Relaxed surfaces of Hg3Ti2Ta18Cd (P4mm)

Miller indices refer to the conventional cell with roughly a = 4.7 Å, c = 20.0 Å. A slab's termination, or an adsorbate's site, needn't be the most stable one. Unless it was free, the lattice is the bulk crystal's, which may come from another functional.

A (001) slab (1 Cd, 3 Hg, 18 Ta and 2 Ti atoms), relaxed in RPBE with the first 16 atoms held:
24
Lattice="4.7313 0 0 0 4.7313 0 0 0 33.447" pbc="T T F"
Ta 2.366 0 10.806
Ta 0 2.366 10.806
Ta 0 0 12.439
Ta 2.366 2.366 12.438
Ta 2.366 0 14.133
Ta 0 2.366 14.133
Ta 0 0 15.808
Ta 2.366 2.366 15.809
Ta 2.366 0 17.469
Ta 0 2.366 17.469
Ta 0 0 19.122
Ta 2.366 2.366 19.123
Ta 2.366 0 20.84
Ta 0 2.366 20.84
Ta 0 0 22.494
Ta 2.366 2.366 22.474
Hg 2.366 0 7.371
Hg 0 2.366 7.371
Ti 0 0 9.225
Ti 2.366 2.366 9.225
Ta 2.366 0 24.018
Ta 0 2.366 24.018
Hg 2.366 2.366 25.923
Cd 0 0 26.009

A (001) slab with H added as an adsorbate (2 Cd, 1 H, 6 Hg, 36 Ta and 4 Ti atoms), relaxed in RPBE with the first 40 atoms held:
49
Lattice="4.7313 4.7313 0 -4.7313 4.7313 0 0 0 33.447" pbc="T T F"
Hg 0 2.366 6.121
Hg -2.366 4.731 6.121
Hg 2.366 4.731 6.121
Hg 0 7.097 6.121
Ti 0 0 7.975
Ti -2.366 2.366 7.975
Ti 2.366 2.366 7.975
Ti 0 4.731 7.975
Ta 0 2.366 9.556
Ta -2.366 4.731 9.556
Ta 2.366 4.731 9.556
Ta 0 7.097 9.556
Ta 0 0 11.189
Ta -2.366 2.366 11.188
Ta 2.366 2.366 11.188
Ta 0 4.731 11.189
Ta 0 2.366 12.883
Ta -2.366 4.731 12.883
Ta 2.366 4.731 12.883
Ta 0 7.097 12.883
Ta 0 0 14.558
Ta -2.366 2.366 14.559
Ta 2.366 2.366 14.559
Ta 0 4.731 14.558
Ta 0 2.366 16.219
Ta -2.366 4.731 16.219
Ta 2.366 4.731 16.219
Ta 0 7.097 16.219
Ta 0 0 17.872
Ta -2.366 2.366 17.873
Ta 2.366 2.366 17.873
Ta 0 4.731 17.872
Ta 0 2.366 19.59
Ta -2.366 4.731 19.59
Ta 2.366 4.731 19.59
Ta 0 7.097 19.59
Ta 0 0 21.244
Ta -2.366 2.366 21.224
Ta 2.366 2.366 21.224
Ta 0 4.731 21.244
Ta 0.075 2.446 22.788
Ta 2.251 4.598 22.793
Ta -2.254 4.842 22.787
Ta -0.081 7.036 22.906
Hg -2.224 2.281 24.531
Cd -0.071 0.094 24.609
Hg 2.26 2.297 24.834
H 0.5 7.587 24.784
Cd -0.049 4.657 24.878

A (001) slab with H added as an adsorbate (2 Cd, 1 H, 6 Hg, 36 Ta and 4 Ti atoms), relaxed in RPBE with the first 40 atoms held:
49
Lattice="4.7313 4.7313 0 -4.7313 4.7313 0 0 0 33.447" pbc="T T F"
Hg 0 2.366 6.121
Hg -2.366 4.731 6.121
Hg 2.366 4.731 6.121
Hg 0 7.097 6.121
Ti 0 0 7.975
Ti -2.366 2.366 7.975
Ti 2.366 2.366 7.975
Ti 0 4.731 7.975
Ta 0 2.366 9.556
Ta -2.366 4.731 9.556
Ta 2.366 4.731 9.556
Ta 0 7.097 9.556
Ta 0 0 11.189
Ta -2.366 2.366 11.188
Ta 2.366 2.366 11.188
Ta 0 4.731 11.189
Ta 0 2.366 12.883
Ta -2.366 4.731 12.883
Ta 2.366 4.731 12.883
Ta 0 7.097 12.883
Ta 0 0 14.558
Ta -2.366 2.366 14.559
Ta 2.366 2.366 14.559
Ta 0 4.731 14.558
Ta 0 2.366 16.219
Ta -2.366 4.731 16.219
Ta 2.366 4.731 16.219
Ta 0 7.097 16.219
Ta 0 0 17.872
Ta -2.366 2.366 17.873
Ta 2.366 2.366 17.873
Ta 0 4.731 17.872
Ta 0 2.366 19.59
Ta -2.366 4.731 19.59
Ta 2.366 4.731 19.59
Ta 0 7.097 19.59
Ta 0 0 21.244
Ta -2.366 2.366 21.224
Ta 2.366 2.366 21.224
Ta 0 4.731 21.244
Ta 2.366 4.713 22.742
Ta -0.135 2.435 22.781
Ta 0.135 7.166 22.781
Ta -2.366 4.567 22.928
Hg 2.366 2.464 24.511
Cd 0.087 4.701 24.75
Cd 4.644 4.701 24.75
H -2.366 5.236 24.841
Hg 2.366 6.946 24.829

A (001) slab with H added as an adsorbate (2 Cd, 1 H, 6 Hg, 36 Ta and 4 Ti atoms), relaxed in RPBE with the first 36 atoms held:
49
Lattice="4.7313 4.7313 0 -4.7313 4.7313 0 0 0 33.447" pbc="T T F"
Cd 0 0 6.188
Cd 0 4.731 6.188
Hg -2.366 2.366 6.274
Hg 2.366 2.366 6.274
Ta 0 2.366 8.179
Ta -2.366 4.731 8.179
Ta 2.366 4.731 8.179
Ta 0 7.097 8.179
Ta 0 0 9.703
Ta -2.366 2.366 9.723
Ta 2.366 2.366 9.723
Ta 0 4.731 9.703
Ta 0 2.366 11.357
Ta -2.366 4.731 11.357
Ta 2.366 4.731 11.357
Ta 0 7.097 11.357
Ta 0 0 13.075
Ta -2.366 2.366 13.074
Ta 2.366 2.366 13.074
Ta 0 4.731 13.075
Ta 0 2.366 14.728
Ta -2.366 4.731 14.728
Ta 2.366 4.731 14.728
Ta 0 7.097 14.728
Ta 0 0 16.389
Ta -2.366 2.366 16.388
Ta 2.366 2.366 16.388
Ta 0 4.731 16.389
Ta 0 2.366 18.064
Ta -2.366 4.731 18.064
Ta 2.366 4.731 18.064
Ta 0 7.097 18.064
Ta 0 0 19.758
Ta -2.366 2.366 19.759
Ta 2.366 2.366 19.759
Ta 0 4.731 19.758
Ta 0.01 2.366 21.409
Ta -2.364 4.74 21.35
Ta 2.365 4.722 21.409
Ta -0.009 7.095 21.35
Ti -2.402 2.402 22.944
Ti -4.657 4.657 22.92
Ti -0.059 4.79 22.922
Ti -2.325 7.056 23.073
Hg -0.087 2.294 24.686
Hg 2.438 4.818 24.686
Hg -2.305 4.629 24.863
Hg 0.102 7.036 24.863
H 1.916 2.815 25.014

A (001) slab with OH added as an adsorbate (2 Cd, 1 H, 6 Hg, 1 O, 36 Ta and 4 Ti atoms), relaxed in RPBE with the first 40 atoms held:
50
Lattice="4.7313 4.7313 0 -4.7313 4.7313 0 0 0 33.447" pbc="T T F"
Hg 0 2.366 6.121
Hg -2.366 4.731 6.121
Hg 2.366 4.731 6.121
Hg 0 7.097 6.121
Ti 0 0 7.975
Ti -2.366 2.366 7.975
Ti 2.366 2.366 7.975
Ti 0 4.731 7.975
Ta 0 2.366 9.556
Ta -2.366 4.731 9.556
Ta 2.366 4.731 9.556
Ta 0 7.097 9.556
Ta 0 0 11.189
Ta -2.366 2.366 11.188
Ta 2.366 2.366 11.188
Ta 0 4.731 11.189
Ta 0 2.366 12.883
Ta -2.366 4.731 12.883
Ta 2.366 4.731 12.883
Ta 0 7.097 12.883
Ta 0 0 14.558
Ta -2.366 2.366 14.559
Ta 2.366 2.366 14.559
Ta 0 4.731 14.558
Ta 0 2.366 16.219
Ta -2.366 4.731 16.219
Ta 2.366 4.731 16.219
Ta 0 7.097 16.219
Ta 0 0 17.872
Ta -2.366 2.366 17.873
Ta 2.366 2.366 17.873
Ta 0 4.731 17.872
Ta 0 2.366 19.59
Ta -2.366 4.731 19.59
Ta 2.366 4.731 19.59
Ta 0 7.097 19.59
Ta 0 0 21.244
Ta -2.366 2.366 21.224
Ta 2.366 2.366 21.224
Ta 0 4.731 21.244
Ta -0.076 2.391 22.747
Ta -2.341 4.661 22.74
Ta 2.238 4.944 22.923
Ta 0.214 6.962 22.927
Hg -2.322 7.137 24.501
Cd -0.019 9.437 24.665
Hg 2.311 7.081 25.047
Cd -0.004 4.769 25.057
O -1.153 3.642 26.595
H -0.569 3.034 27.082

A (001) slab with OH added as an adsorbate (2 Cd, 1 H, 6 Hg, 1 O, 36 Ta and 4 Ti atoms), relaxed in RPBE with the first 36 atoms held:
50
Lattice="4.7313 4.7313 0 -4.7313 4.7313 0 0 0 33.447" pbc="T T F"
Cd 0 0 6.188
Cd 0 4.731 6.188
Hg -2.366 2.366 6.274
Hg 2.366 2.366 6.274
Ta 0 2.366 8.179
Ta -2.366 4.731 8.179
Ta 2.366 4.731 8.179
Ta 0 7.097 8.179
Ta 0 0 9.703
Ta -2.366 2.366 9.723
Ta 2.366 2.366 9.723
Ta 0 4.731 9.703
Ta 0 2.366 11.357
Ta -2.366 4.731 11.357
Ta 2.366 4.731 11.357
Ta 0 7.097 11.357
Ta 0 0 13.075
Ta -2.366 2.366 13.074
Ta 2.366 2.366 13.074
Ta 0 4.731 13.075
Ta 0 2.366 14.728
Ta -2.366 4.731 14.728
Ta 2.366 4.731 14.728
Ta 0 7.097 14.728
Ta 0 0 16.389
Ta -2.366 2.366 16.388
Ta 2.366 2.366 16.388
Ta 0 4.731 16.389
Ta 0 2.366 18.064
Ta -2.366 4.731 18.064
Ta 2.366 4.731 18.064
Ta 0 7.097 18.064
Ta 0 0 19.758
Ta -2.366 2.366 19.759
Ta 2.366 2.366 19.759
Ta 0 4.731 19.758
Ta -0.013 2.354 21.36
Ta -2.362 4.731 21.409
Ta 2.377 4.744 21.36
Ta 0 7.093 21.408
Ti 2.297 2.436 22.911
Ti 0.069 4.663 22.928
Ti -2.347 2.346 22.975
Ti 4.724 4.738 22.975
Hg -0.004 2.34 24.842
Hg -2.423 4.686 24.809
Hg 2.392 4.735 24.844
Hg 0.047 7.154 24.811
O -1.19 5.919 26.381
H -0.566 5.294 26.795

A (001) slab (2 Cd, 6 Hg, 36 Ta and 4 Ti atoms), relaxed in RPBE with the first 40 atoms held:
48
Lattice="4.7313 4.7313 0 -4.7313 4.7313 0 0 0 33.447" pbc="T T F"
Hg 0 2.366 6.121
Hg -2.366 4.731 6.121
Hg 2.366 4.731 6.121
Hg 0 7.097 6.121
Ti 0 0 7.975
Ti -2.366 2.366 7.975
Ti 2.366 2.366 7.975
Ti 0 4.731 7.975
Ta 0 2.366 9.556
Ta -2.366 4.731 9.556
Ta 2.366 4.731 9.556
Ta 0 7.097 9.556
Ta 0 0 11.189
Ta -2.366 2.366 11.188
Ta 2.366 2.366 11.188
Ta 0 4.731 11.189
Ta 0 2.366 12.883
Ta -2.366 4.731 12.883
Ta 2.366 4.731 12.883
Ta 0 7.097 12.883
Ta 0 0 14.558
Ta -2.366 2.366 14.559
Ta 2.366 2.366 14.559
Ta 0 4.731 14.558
Ta 0 2.366 16.219
Ta -2.366 4.731 16.219
Ta 2.366 4.731 16.219
Ta 0 7.097 16.219
Ta 0 0 17.872
Ta -2.366 2.366 17.873
Ta 2.366 2.366 17.873
Ta 0 4.731 17.872
Ta 0 2.366 19.59
Ta -2.366 4.731 19.59
Ta 2.366 4.731 19.59
Ta 0 7.097 19.59
Ta 0 0 21.244
Ta -2.366 2.366 21.224
Ta 2.366 2.366 21.224
Ta 0 4.731 21.244
Ta -0.051 2.355 22.771
Ta -2.375 4.681 22.771
Ta 2.331 4.835 22.795
Ta 0.103 7.061 22.795
Hg 2.384 2.385 24.575
Cd 4.721 4.721 24.743
Hg -2.345 2.386 24.806
Cd -0.01 4.719 24.785
